Relaxed structures from a DFT study of interstitial H in amorphous In-Ga oxide (In:Ga = 2:1)

They can include metastable forms and reference structures, such as a clean host or a free molecule. Learned potentials proposed many of the starting structures, and made any amorphous part.

A periodic cell (Ga24HIn48O108, charge +1), relaxed in HSE06:
181
Lattice="13.2524 0 0 0 13.2524 0 0 0 13.2524" pbc="T T T"
O 9.829 6.761 0.05
O 13.141 0.929 0.168
O 6.61 10.947 0.183
O 10.469 2.219 0.546
Ga 12.232 2.685 0.646
O 11.973 4.616 0.623
Ga 0.532 5.235 0.619
Ga 10.152 5.004 0.717
O 11.736 11.41 0.721
In 4.064 0.169 0.765
O 4.928 8.996 0.756
O 1.779 3.9 0.877
Ga 3.683 7.49 0.947
O 9.428 9.601 0.864
O 1.074 10.146 0.918
O 3.302 11.529 0.999
O 7.362 6.837 1.203
O 8.41 12.794 1.273
Ga 12.459 12.941 1.332
O 2.757 1.633 1.436
In 3.728 3.862 1.545
O 4.475 5.946 1.457
H 5.028 9.635 1.475
O 7.545 2.519 1.94
In 9.181 7.791 1.857
In 0.685 8.316 1.931
In 9.925 11.33 1.901
In 9.347 1.265 2.114
O 0.87 6.25 2.086
Ga 1.783 11.346 2.082
In 6.696 11.58 2.214
O 12.885 2.459 2.37
O 9.625 5.321 2.432
Ga 6.005 6.524 2.388
O 2.871 8.345 2.362
O 5.384 13.239 2.357
O 11.317 7.782 2.618
O 0.607 12.738 2.567
O 11.083 13.237 2.551
In 1.427 1.536 3.08
O 4.633 3.098 3.203
O 8.25 10.741 3.232
In 6.188 1.649 3.443
O 5.163 10.633 3.351
O 5.624 7.949 3.488
Ga 4.104 9.121 3.543
In 8.248 4.275 3.597
O 6.353 5.216 3.637
O 2.589 10.885 3.621
O 10.045 2.686 3.724
O 0.237 9.363 3.719
O 10.941 10.772 3.765
Ga 11.883 2.915 3.874
In 1.103 5.151 3.941
O 8.814 7.646 3.868
Ga 11.685 9.099 3.86
In 10.776 6.214 4.047
O 8.76 0.326 4.09
O 12.265 4.69 4.162
In 4.095 12.321 4.193
O 2.752 0.658 4.406
O 1.614 3.182 4.435
Ga 4.796 4.503 4.437
O 3.291 5.584 4.352
In 12.047 12.568 4.385
O 5.754 0.142 4.836
O 12.501 1.39 4.839
O 7.458 2.742 4.772
In 7.199 8.255 4.892
In 9.029 11.593 4.924
Ga 9.02 1.826 5.112
O 0.822 6.835 5.117
O 9.392 5.153 5.21
O 3.454 8.834 5.271
In 1.531 10.231 5.287
O 11.299 7.969 5.352
O 0.126 11.715 5.75
In 2.995 2.224 5.773
O 4.641 3.494 5.933
In 2.743 6.932 5.875
O 3.195 11.515 6.142
O 10.697 12.249 6.067
O 6.315 9.522 6.199
O 8.874 9.818 6.181
O 6.994 6.574 6.287
Ga 8.688 5.902 6.689
In 13.016 7.635 6.744
Ga 10.2 8.716 6.718
O 8.087 12.318 6.711
In 6.17 0.15 6.785
O 9.789 1.766 6.769
In 4.427 9.953 6.822
In 12.831 1.515 6.862
O 1.356 8.954 6.999
O 4.196 1.06 7.188
Ga 7.432 10.606 7.301
O 1.58 1.468 7.389
O 4.051 6.562 7.431
Ga 9.836 13.241 7.434
O 12.219 3.383 7.458
O 1.51 5.792 7.534
O 9.297 7.407 7.61
O 11.761 9.248 7.589
In 12.421 11.543 7.597
Ga 5.853 6.445 7.724
O 5.669 11.593 7.651
In 2.753 12.844 7.68
O 6.914 1.706 7.823
In 5.206 2.929 7.915
O 12.016 6.205 7.862
Ga 13.228 4.854 7.997
O 11.754 0.281 8.062
O 9.229 4.849 8.135
O 6.207 4.735 8.322
In 10.337 3.066 8.412
O 3.259 3.697 8.365
Ga 2.993 5.543 8.648
O 1.158 11.587 8.575
O 3.884 9.774 8.78
O 6.128 7.564 9.139
In 1.773 9.53 9.05
O 7.402 10.132 9.063
O 9.138 13.249 9.123
O 11.139 11.088 9.176
In 1.854 2.582 9.357
In 10.491 6.169 9.356
O 0.621 4.245 9.607
Ga 11.534 9.361 9.584
In 7.656 4.547 9.72
In 8.044 8.275 9.707
In 5.402 11.067 9.674
O 3.521 12.687 9.653
In 7.473 1.125 9.757
O 8.757 2.801 9.798
O 2.437 7.705 9.872
O 10.196 8.177 9.961
O 5.528 2.365 10.073
O 13.232 8.891 10.069
O 3.92 5.663 10.249
O 0.829 1.083 10.298
O 11.041 3.996 10.303
O 8.513 6.285 10.489
In 4.471 7.726 10.491
In 10.535 12.499 10.497
In 1.595 12.409 10.627
O 6.283 12.766 10.568
O 12.034 6.318 10.839
In 4.483 0.794 10.99
O 11 1.173 11.044
O 3.002 2.692 11.143
Ga 12.751 4.545 11.076
In 4.636 4.022 11.198
In 1.05 7.46 11.396
O 4.845 9.886 11.378
O 1.689 10.478 11.386
O 12.756 12.285 11.38
Ga 12.711 0.975 11.534
O 6.663 4.47 11.593
In 9.792 2.705 11.727
O 11.08 9.717 11.733
O 7.962 8.995 11.754
O 9.143 11.803 11.86
O 8.035 1.479 11.974
O 13.076 2.941 12.135
O 0.85 5.531 12.114
O 5.855 7.459 12.074
In 11.23 7.666 12.149
O 2.797 0.229 12.229
Ga 9.329 10.071 12.343
In 7.579 6.229 12.434
Ga 6.25 9.283 12.546
In 12.945 10.438 12.513
In 7.384 12.746 12.551
O 2.799 7.963 12.685
O 5.639 0.781 12.846
In 1.855 2.153 12.802
In 3.142 10.077 12.776
O 8.862 4.252 12.907
O 13.067 8.19 13.04
In 6.87 2.773 13.162
O 4.881 3.408 13.208

A periodic cell (Ga24HIn48O108, charge +1), relaxed in r2SCAN:
181
Lattice="13.2524 0 0 0 13.2524 0 0 0 13.2524" pbc="T T T"
O 9.78 6.755 0.065
O 13.152 0.92 0.162
O 6.701 10.995 0.159
O 10.472 2.21 0.545
Ga 4.054 7.448 0.472
Ga 12.232 2.689 0.641
O 11.947 4.621 0.577
Ga 0.516 5.239 0.63
Ga 10.124 4.999 0.732
O 11.762 11.388 0.697
In 4.09 0.222 0.789
O 4.909 9.144 0.829
O 9.435 9.578 0.843
O 1.135 10.198 0.842
O 1.742 3.891 0.931
O 3.339 11.581 1.08
O 7.318 6.881 1.265
O 8.44 12.812 1.26
Ga 12.447 12.935 1.312
O 4.521 5.919 1.392
O 2.73 1.625 1.482
In 3.709 3.897 1.589
In 9.15 7.801 1.9
In 0.851 8.301 1.853
In 9.947 11.313 1.875
O 7.547 2.571 1.974
O 2.954 8.245 2.016
In 9.342 1.279 2.121
O 0.757 6.234 2.116
Ga 1.767 11.381 2.079
In 6.734 11.609 2.182
O 5.42 0.023 2.371
O 12.858 2.469 2.374
Ga 5.942 6.54 2.441
O 9.611 5.318 2.451
O 11.073 13.232 2.539
O 11.245 7.753 2.617
O 0.568 12.718 2.604
Ga 4.314 9.354 2.668
In 1.39 1.522 3.114
O 4.62 3.085 3.239
O 8.281 10.71 3.21
O 5.288 10.705 3.425
In 6.202 1.65 3.478
O 5.525 8.013 3.494
O 2.665 10.761 3.536
In 8.217 4.284 3.605
O 0.272 9.36 3.619
O 10.024 2.677 3.742
O 6.323 5.255 3.7
O 10.969 10.749 3.749
Ga 11.721 9.073 3.807
Ga 11.86 2.9 3.891
In 1.071 5.13 3.921
O 8.769 7.609 3.917
O 8.688 0.336 4.09
In 10.754 6.204 4.082
O 12.238 4.668 4.217
In 4.107 12.289 4.207
O 3.273 5.553 4.327
O 2.7 0.584 4.446
In 12.073 12.54 4.357
O 1.597 3.165 4.455
Ga 4.785 4.489 4.47
H 4.361 8.308 4.728
O 12.521 1.37 4.824
O 7.431 2.769 4.825
O 5.7 0.181 4.892
In 7.171 8.295 4.903
In 9.027 11.594 4.91
Ga 8.987 1.829 5.13
O 0.803 6.857 5.058
In 1.547 10.186 5.204
O 9.359 5.141 5.25
O 11.314 7.981 5.342
O 3.636 8.624 5.324
O 0.145 11.668 5.724
In 2.992 2.199 5.77
In 2.694 6.808 5.923
O 4.61 3.503 5.976
O 10.7 12.251 6.049
O 3.187 11.422 6.132
O 8.887 9.84 6.193
O 6.93 6.607 6.327
O 6.326 9.524 6.261
Ga 8.628 5.921 6.71
In 13.026 7.606 6.731
Ga 10.208 8.716 6.712
O 8.08 12.332 6.723
In 6.155 0.166 6.836
O 9.799 1.754 6.766
In 12.81 1.488 6.867
O 1.421 8.925 6.925
In 4.424 9.891 6.888
O 4.172 1.067 7.239
Ga 7.449 10.622 7.332
O 1.569 1.47 7.384
Ga 9.834 13.226 7.439
O 12.185 3.359 7.471
O 1.449 5.767 7.476
O 4.003 6.582 7.509
O 9.26 7.439 7.617
O 11.788 9.222 7.603
In 12.401 11.5 7.569
O 5.635 11.583 7.68
In 2.735 12.82 7.656
O 6.902 1.761 7.829
Ga 5.802 6.47 7.788
O 11.976 6.202 7.866
In 5.16 2.975 7.963
Ga 13.182 4.837 7.985
O 11.748 0.24 8.08
O 9.188 4.874 8.16
In 10.293 3.078 8.405
O 3.238 3.808 8.447
O 6.195 4.763 8.353
O 1.148 11.569 8.549
Ga 2.869 5.681 8.775
O 3.874 9.672 8.871
In 1.734 9.514 9.021
O 9.132 0.031 9.127
O 7.422 10.163 9.101
O 11.054 11.069 9.131
O 6.084 7.576 9.23
In 1.846 2.606 9.345
In 10.483 6.156 9.397
O 0.616 4.295 9.61
Ga 11.491 9.369 9.61
O 3.536 12.665 9.643
O 2.268 7.525 9.653
In 8.031 8.273 9.691
In 5.395 11.089 9.713
In 7.466 1.161 9.763
O 8.753 2.832 9.824
In 7.617 4.564 9.776
O 10.172 8.162 9.979
O 5.531 2.414 10.103
O 13.208 8.988 10.124
O 0.82 1.077 10.257
O 11.034 4.063 10.317
O 3.894 5.735 10.349
O 8.48 6.301 10.536
In 4.353 7.824 10.505
In 10.543 12.501 10.486
In 1.61 12.412 10.616
O 6.283 12.805 10.561
O 12.094 6.377 10.864
In 4.473 0.819 10.995
O 11.002 1.195 11.023
O 2.983 2.684 11.149
Ga 12.755 4.558 11.097
In 4.59 4.059 11.238
In 0.994 7.41 11.326
O 1.748 10.476 11.349
O 12.741 12.283 11.34
O 4.876 9.918 11.405
Ga 12.717 0.986 11.514
In 9.799 2.725 11.745
O 6.618 4.523 11.661
O 11.044 9.712 11.732
O 7.875 8.881 11.82
O 9.123 11.765 11.814
O 8.041 1.511 11.982
O 13.072 2.932 12.122
O 0.892 5.492 12.128
O 2.796 0.218 12.244
In 11.221 7.674 12.222
O 5.622 7.428 12.297
Ga 9.257 10.033 12.325
O 2.889 7.983 12.376
In 7.534 6.309 12.48
In 12.965 10.423 12.45
In 7.41 12.785 12.531
Ga 6.2 9.332 12.662
O 5.657 0.804 12.846
In 1.859 2.155 12.834
In 3.147 10.111 12.841
O 8.829 4.245 12.93
O 13.111 8.187 13.04
In 6.855 2.816 13.181
O 4.811 3.341 13.229

A periodic cell (Ga24HIn48O108, charge +1), relaxed in HSE06:
181
Lattice="13.2524 0 0 0 13.2524 0 0 0 13.2524" pbc="T T T"
O 9.795 6.75 0.091
O 13.142 0.927 0.168
O 6.684 11.024 0.154
O 10.466 2.227 0.549
Ga 4.1 7.448 0.458
Ga 12.228 2.692 0.643
O 11.951 4.624 0.601
Ga 0.523 5.236 0.636
Ga 10.119 4.984 0.742
O 11.75 11.409 0.705
In 4.094 0.212 0.773
O 4.949 9.136 0.816
O 1.773 3.903 0.893
O 9.426 9.584 0.857
O 1.122 10.197 0.878
O 3.333 11.577 1.057
O 8.458 12.82 1.24
O 7.324 6.849 1.256
Ga 12.447 12.947 1.329
O 4.528 5.928 1.401
O 2.74 1.625 1.452
In 3.729 3.903 1.55
In 9.133 7.804 1.898
In 0.906 8.298 1.876
In 9.945 11.322 1.881
O 7.539 2.552 1.956
O 2.992 8.274 2.003
In 9.34 1.281 2.119
O 0.784 6.232 2.123
Ga 1.776 11.395 2.079
In 6.739 11.641 2.169
O 5.425 0.04 2.349
O 12.87 2.466 2.373
Ga 5.956 6.529 2.446
O 9.597 5.292 2.458
O 11.208 7.746 2.627
Ga 4.374 9.339 2.647
O 0.583 12.741 2.586
O 11.075 13.238 2.551
In 1.414 1.537 3.084
O 4.616 3.109 3.211
O 8.281 10.764 3.199
O 5.273 10.732 3.389
In 6.182 1.665 3.459
O 5.538 8.008 3.492
In 8.205 4.29 3.617
O 0.278 9.302 3.643
O 2.636 10.805 3.56
O 10.028 2.674 3.737
O 6.31 5.249 3.713
O 10.983 10.749 3.736
Ga 11.719 9.068 3.797
Ga 11.863 2.897 3.882
In 1.064 5.128 3.938
O 8.724 7.611 3.899
O 8.702 0.34 4.088
In 10.745 6.196 4.068
O 12.231 4.668 4.193
In 4.093 12.295 4.207
O 2.712 0.606 4.417
O 1.593 3.16 4.446
O 3.252 5.556 4.367
In 12.041 12.556 4.376
Ga 4.756 4.486 4.47
H 4.332 8.302 4.746
O 12.49 1.378 4.847
O 7.432 2.76 4.797
O 5.683 0.193 4.869
In 7.152 8.266 4.925
In 9.009 11.607 4.912
Ga 8.992 1.832 5.118
O 0.787 6.805 5.123
O 9.352 5.152 5.241
In 1.526 10.207 5.207
O 11.298 7.984 5.333
O 3.624 8.608 5.354
O 0.112 11.662 5.722
In 2.972 2.183 5.772
O 4.589 3.479 5.966
In 2.677 6.802 5.962
O 10.674 12.26 6.042
O 3.174 11.439 6.134
O 6.315 9.54 6.234
O 8.876 9.857 6.188
O 6.932 6.6 6.346
Ga 8.64 5.928 6.706
In 12.987 7.633 6.726
Ga 10.197 8.736 6.7
O 8.059 12.339 6.711
In 6.138 0.162 6.808
O 9.772 1.778 6.773
In 12.812 1.521 6.871
O 1.39 8.931 6.913
In 4.424 9.919 6.866
O 4.156 1.053 7.223
Ga 7.435 10.63 7.316
O 1.561 1.472 7.395
Ga 9.834 13.25 7.427
O 12.185 3.383 7.479
O 1.478 5.747 7.53
O 4.015 6.545 7.513
O 9.269 7.44 7.576
O 11.769 9.253 7.584
In 12.412 11.515 7.581
O 5.629 11.594 7.667
In 2.738 12.817 7.675
O 6.871 1.735 7.826
Ga 5.808 6.449 7.804
O 11.997 6.229 7.901
O 11.751 0.25 8.044
In 5.157 2.961 7.953
Ga 13.187 4.855 8.014
O 9.201 4.9 8.172
In 10.294 3.111 8.401
O 6.199 4.741 8.368
O 3.251 3.772 8.477
O 1.157 11.564 8.555
Ga 2.907 5.644 8.783
O 3.865 9.712 8.832
In 1.745 9.5 8.993
O 9.134 0.017 9.116
O 7.382 10.152 9.077
O 6.08 7.564 9.237
O 11.14 11.08 9.183
In 1.839 2.601 9.371
In 10.469 6.204 9.402
O 0.595 4.268 9.628
Ga 11.512 9.354 9.611
In 7.465 1.152 9.742
O 2.328 7.554 9.686
In 8.01 8.292 9.712
In 5.391 11.085 9.696
O 3.526 12.665 9.652
O 8.748 2.825 9.802
In 7.637 4.567 9.774
O 10.133 8.214 9.914
O 5.521 2.385 10.095
O 13.232 8.921 10.068
O 0.828 1.07 10.286
O 11.021 4.039 10.324
O 3.896 5.71 10.368
O 8.468 6.316 10.54
In 4.369 7.798 10.519
In 10.531 12.504 10.484
O 6.29 12.794 10.546
In 1.607 12.398 10.63
O 12.022 6.367 10.884
In 4.48 0.799 10.993
O 11 1.172 11.05
Ga 12.729 4.559 11.103
O 2.985 2.682 11.16
In 4.61 4.027 11.218
In 1.031 7.436 11.332
O 4.872 9.908 11.39
O 1.72 10.473 11.387
O 12.76 12.278 11.37
Ga 12.716 0.971 11.53
O 6.633 4.504 11.64
In 9.798 2.717 11.732
O 7.876 8.909 11.819
O 11.078 9.644 11.762
O 9.139 11.737 11.807
O 8.042 1.502 11.963
O 13.071 2.938 12.136
O 0.84 5.534 12.129
O 2.806 0.22 12.237
O 5.638 7.422 12.29
In 11.285 7.638 12.312
Ga 9.293 10.011 12.33
O 2.911 7.985 12.394
In 7.529 6.276 12.478
In 12.963 10.438 12.494
In 7.426 12.777 12.512
Ga 6.209 9.357 12.645
O 5.659 0.788 12.831
In 1.856 2.148 12.823
In 3.145 10.099 12.841
O 8.84 4.242 12.916
O 13.16 8.189 13.055
In 6.866 2.789 13.17
O 4.85 3.358 13.215

A periodic cell (Ga24HIn48O108, charge -1), relaxed in r2SCAN:
181
Lattice="13.2524 0 0 0 13.2524 0 0 0 13.2524" pbc="T T T"
O 13.165 0.911 0.133
O 9.842 6.795 0.135
O 6.601 10.924 0.157
O 10.504 2.227 0.504
Ga 12.271 2.691 0.602
O 12.027 4.624 0.597
Ga 0.597 5.226 0.588
O 11.721 11.425 0.702
In 4.083 0.163 0.799
O 1.789 3.841 0.838
Ga 10.209 5.028 0.753
O 4.812 9.028 0.779
O 9.433 9.58 0.809
Ga 3.674 7.528 0.888
O 1.026 10.071 0.985
O 3.218 11.579 1.032
O 7.354 6.833 1.22
O 8.416 12.782 1.247
Ga 12.411 12.973 1.312
O 4.431 5.944 1.409
O 2.753 1.593 1.466
In 3.725 3.875 1.573
O 7.496 2.409 1.811
In 9.89 11.322 1.864
In 9.143 7.798 1.955
In 9.324 1.306 2.075
O 1.038 6.168 2.06
In 0.611 8.244 2.096
Ga 1.711 11.322 2.098
In 6.586 11.441 2.187
O 12.923 2.446 2.321
Ga 5.927 6.588 2.349
O 2.796 8.312 2.348
O 5.39 13.196 2.411
O 11.047 0.057 2.525
O 9.796 5.355 2.5
O 11.812 7.606 2.641
O 0.535 12.719 2.595
In 1.424 1.504 3.097
O 4.615 3.053 3.225
H 9.887 8.925 3.25
O 8.217 10.754 3.222
In 6.312 1.692 3.436
Ga 4.065 9.225 3.401
O 5.54 8.002 3.451
O 6.207 5.261 3.596
O 5.239 10.671 3.64
O 2.62 10.872 3.59
O 10.125 2.679 3.681
O 10.95 10.913 3.749
Ga 11.93 2.848 3.836
In 8.229 4.825 3.826
O 8.383 7.112 3.832
Ga 11.543 9.119 3.776
O 0.132 9.516 3.806
In 1.218 5.116 3.921
O 8.548 0.478 4.086
In 11.095 6.136 4.054
O 12.43 4.566 4.234
In 4.113 12.371 4.201
In 12.13 12.562 4.338
O 1.729 3.151 4.41
O 3.297 5.598 4.383
O 2.646 0.564 4.476
Ga 4.765 4.473 4.452
O 7.533 3.029 4.692
O 12.62 1.366 4.794
O 5.577 0.438 4.927
In 7.064 8.181 4.91
In 9.02 11.694 4.864
O 0.779 6.866 5.014
Ga 9.017 2.006 5.051
O 3.44 8.866 5.198
O 11.223 7.969 5.326
In 1.522 10.264 5.276
O 9.661 5.218 5.353
In 3.071 2.157 5.757
O 0.182 11.82 5.816
In 2.709 7.002 5.859
O 4.671 3.48 5.96
O 10.688 12.325 6.03
O 8.868 9.862 6.107
O 3.185 11.523 6.152
O 7.01 6.452 6.312
O 6.324 9.349 6.365
O 9.779 1.82 6.721
Ga 8.767 5.968 6.743
In 12.985 7.646 6.684
Ga 10.177 8.764 6.706
O 8.064 12.339 6.681
In 6.163 0.172 6.823
In 12.847 1.489 6.838
In 4.411 9.929 6.778
O 1.374 8.919 6.961
O 4.182 1.066 7.318
Ga 7.451 10.594 7.287
Ga 9.811 0.04 7.391
O 1.59 1.47 7.384
O 12.235 3.375 7.43
O 4.039 6.604 7.42
O 1.471 5.838 7.457
O 11.759 9.262 7.568
O 5.681 11.559 7.609
In 12.391 11.555 7.597
O 9.242 7.509 7.662
In 2.711 12.824 7.701
O 6.926 1.76 7.824
O 11.981 6.213 7.839
Ga 5.837 6.448 7.752
Ga 13.218 4.869 7.944
In 5.171 2.96 7.964
O 11.726 0.315 8.076
O 9.236 4.874 8.171
In 10.353 3.068 8.397
O 3.233 3.803 8.377
O 6.164 4.75 8.402
O 1.13 11.558 8.596
Ga 2.919 5.682 8.691
O 3.865 9.744 8.761
In 1.772 9.49 9.01
O 9.131 0.018 9.087
O 7.457 10.162 9.066
O 11.068 11.079 9.137
O 6.107 7.571 9.168
In 1.853 2.601 9.315
In 10.519 6.15 9.412
O 0.629 4.29 9.567
Ga 11.521 9.379 9.612
In 7.657 4.543 9.746
O 2.376 7.56 9.726
In 8.027 8.268 9.719
In 5.413 11.02 9.664
O 3.532 12.604 9.66
In 7.475 1.131 9.762
O 8.782 2.807 9.8
O 10.209 8.158 10.004
O 13.238 8.92 10.043
O 5.542 2.358 10.099
O 0.847 1.05 10.245
O 11.066 4.03 10.285
O 3.929 5.676 10.275
O 8.532 6.272 10.519
In 10.536 12.511 10.476
O 6.281 12.749 10.541
In 4.431 7.72 10.568
In 1.607 12.36 10.655
O 12.084 6.341 10.871
In 4.474 0.762 10.966
O 11.014 1.193 11.004
O 3.002 2.659 11.097
Ga 12.785 4.549 11.066
In 4.615 4.029 11.204
In 1.023 7.44 11.362
O 4.861 9.825 11.352
O 12.751 12.267 11.355
Ga 12.731 0.969 11.49
O 1.723 10.438 11.456
O 6.671 4.415 11.641
In 9.802 2.723 11.736
O 11.081 9.758 11.699
O 7.912 8.959 11.769
O 9.124 11.789 11.804
O 8.052 1.457 11.942
O 13.091 2.923 12.083
O 0.92 5.483 12.078
O 5.859 7.369 12.107
O 2.807 0.208 12.227
In 11.204 7.694 12.178
Ga 9.289 10.054 12.299
In 7.611 6.206 12.47
O 2.825 7.894 12.534
In 12.97 10.407 12.544
In 7.392 12.723 12.556
Ga 6.167 9.194 12.663
O 5.639 0.745 12.833
In 1.891 2.12 12.796
O 8.93 4.306 12.911
In 3.209 10.039 12.869
O 13.064 8.171 13.006
In 6.797 2.706 13.117
O 4.788 3.326 13.189

A periodic cell (Ga24HIn48O108, charge -1), relaxed in HSE06:
181
Lattice="13.2524 0 0 0 13.2524 0 0 0 13.2524" pbc="T T T"
O 13.154 0.913 0.145
O 9.871 6.826 0.157
O 6.581 10.941 0.157
O 10.498 2.229 0.505
Ga 12.261 2.692 0.608
O 12.034 4.623 0.634
Ga 0.602 5.227 0.594
O 11.687 11.458 0.691
In 4.057 0.137 0.787
O 1.819 3.857 0.804
Ga 10.221 5.056 0.756
O 4.828 9.029 0.757
O 9.381 9.608 0.813
Ga 3.688 7.543 0.914
O 3.166 11.56 1
O 0.919 10.049 1.086
O 7.352 6.806 1.202
O 8.432 12.786 1.226
Ga 12.406 12.978 1.331
O 2.749 1.588 1.443
O 4.435 5.954 1.424
In 3.742 3.89 1.538
O 7.483 2.372 1.78
In 9.108 7.814 1.94
In 9.888 11.324 1.87
In 9.325 1.3 2.071
O 1.05 6.155 2.078
Ga 1.697 11.305 2.111
In 0.646 8.231 2.185
In 6.588 11.456 2.18
O 12.94 2.441 2.319
Ga 5.939 6.585 2.355
O 2.813 8.326 2.367
O 5.37 13.192 2.388
O 11.048 0.057 2.546
O 9.788 5.372 2.503
O 0.537 12.721 2.6
O 11.866 7.609 2.682
In 1.442 1.507 3.079
O 4.625 3.081 3.188
H 9.892 8.896 3.216
O 8.22 10.808 3.22
In 6.307 1.703 3.415
O 5.527 8.006 3.439
Ga 4.062 9.237 3.428
O 6.192 5.278 3.627
O 5.228 10.688 3.618
O 2.618 10.881 3.604
O 10.145 2.672 3.668
O 10.97 10.896 3.734
Ga 11.945 2.84 3.829
In 8.218 4.86 3.829
O 8.312 7.124 3.8
Ga 11.565 9.117 3.797
In 1.22 5.107 3.944
O 0.157 9.47 3.901
In 11.109 6.133 4.035
O 8.554 0.495 4.075
O 12.431 4.564 4.22
In 4.117 12.384 4.185
In 12.117 12.567 4.35
O 1.729 3.141 4.411
Ga 4.741 4.468 4.45
O 3.279 5.597 4.426
O 2.67 0.583 4.45
O 7.55 3.042 4.646
O 12.615 1.368 4.808
O 5.607 0.425 4.891
In 7.007 8.138 4.919
In 9.014 11.717 4.863
Ga 9.027 2.02 5.03
O 0.779 6.822 5.073
O 3.455 8.865 5.223
O 9.653 5.26 5.333
O 11.206 7.968 5.328
In 1.532 10.29 5.304
In 3.048 2.146 5.77
O 0.163 11.816 5.824
O 4.656 3.454 5.947
In 2.7 7.012 5.892
O 10.672 12.359 6
O 8.892 9.905 6.13
O 3.185 11.543 6.15
O 7.014 6.449 6.337
O 6.334 9.382 6.326
O 9.76 1.849 6.719
Ga 8.781 5.983 6.742
In 12.962 7.674 6.676
Ga 10.175 8.782 6.707
O 8.063 12.356 6.67
In 6.164 0.168 6.79
In 12.853 1.516 6.835
In 4.432 9.968 6.76
O 1.375 8.905 6.959
O 4.18 1.043 7.284
Ga 7.464 10.606 7.274
Ga 9.814 0.066 7.372
O 1.583 1.456 7.399
O 12.239 3.39 7.434
O 4.054 6.556 7.415
O 1.505 5.808 7.504
O 9.248 7.518 7.649
O 11.756 9.283 7.559
O 5.699 11.573 7.6
In 12.41 11.577 7.615
In 2.721 12.817 7.719
O 6.907 1.73 7.825
Ga 5.845 6.42 7.771
In 5.179 2.928 7.948
O 12.005 6.233 7.851
O 11.73 0.326 8.04
Ga 13.226 4.88 7.968
O 9.25 4.89 8.171
In 10.355 3.084 8.395
O 3.244 3.726 8.38
O 6.163 4.72 8.418
O 1.139 11.551 8.604
Ga 2.971 5.586 8.657
O 3.86 9.812 8.717
In 1.785 9.484 8.991
O 7.436 10.142 9.043
O 9.142 0.02 9.071
O 6.107 7.556 9.171
O 11.118 11.092 9.159
In 1.835 2.577 9.341
In 10.51 6.172 9.398
O 0.617 4.257 9.579
Ga 11.538 9.379 9.611
In 5.43 11.013 9.647
In 7.671 4.537 9.744
In 8.02 8.272 9.731
O 3.508 12.622 9.671
In 7.478 1.117 9.75
O 8.775 2.8 9.784
O 2.437 7.644 9.799
O 10.202 8.177 9.98
O 0 8.887 10.002
O 5.527 2.331 10.091
O 0.84 1.039 10.28
O 11.062 3.986 10.277
O 3.911 5.645 10.264
O 8.518 6.276 10.512
In 10.519 12.508 10.472
O 6.278 12.743 10.529
In 4.45 7.683 10.578
In 1.596 12.347 10.675
O 12.013 6.303 10.87
In 4.473 0.745 10.966
O 11.003 1.166 11.039
O 2.995 2.66 11.102
Ga 12.768 4.543 11.068
In 4.625 4 11.177
O 4.871 9.816 11.329
In 1.06 7.479 11.381
O 12.759 12.253 11.378
Ga 12.72 0.943 11.516
O 1.702 10.452 11.523
O 6.68 4.389 11.627
In 9.798 2.717 11.73
O 11.077 9.744 11.709
O 7.906 8.985 11.755
O 9.105 11.78 11.775
O 8.04 1.453 11.925
O 13.088 2.928 12.102
O 0.868 5.527 12.082
O 5.881 7.364 12.092
O 2.811 0.216 12.224
In 11.221 7.688 12.168
Ga 9.294 10.058 12.299
In 7.603 6.168 12.462
O 2.828 7.901 12.58
Ga 6.176 9.2 12.646
In 12.955 10.404 12.591
In 7.394 12.716 12.552
O 5.624 0.72 12.828
In 1.883 2.12 12.788
In 3.247 10.03 12.839
O 8.972 4.335 12.885
O 13.066 8.194 12.954
In 6.772 2.659 13.102
O 4.804 3.343 13.168
